Relaxed crystal structures

ZnSnN2 (P-4m2), relaxed in r2SCAN:
{"group": "P-4m2", "cell": {"a": 3.383, "c": 4.706}, "sites": [["Zn", "1a", 0, 0, 0], ["Sn", "1c", 0.5, 0.5, 0.5], ["N", "2g", 0, 0.5, 0.245]]}

ZnSnN2 (I-42d), relaxed in r2SCAN:
{"group": "I-42d", "cell": {"a": 4.748, "c": 9.579}, "sites": [["Zn", "4a", 0, 0, 0], ["Sn", "4b", 0, 0, 0.5], ["N", "8d", 0.2469, 0.25, 0.125]]}
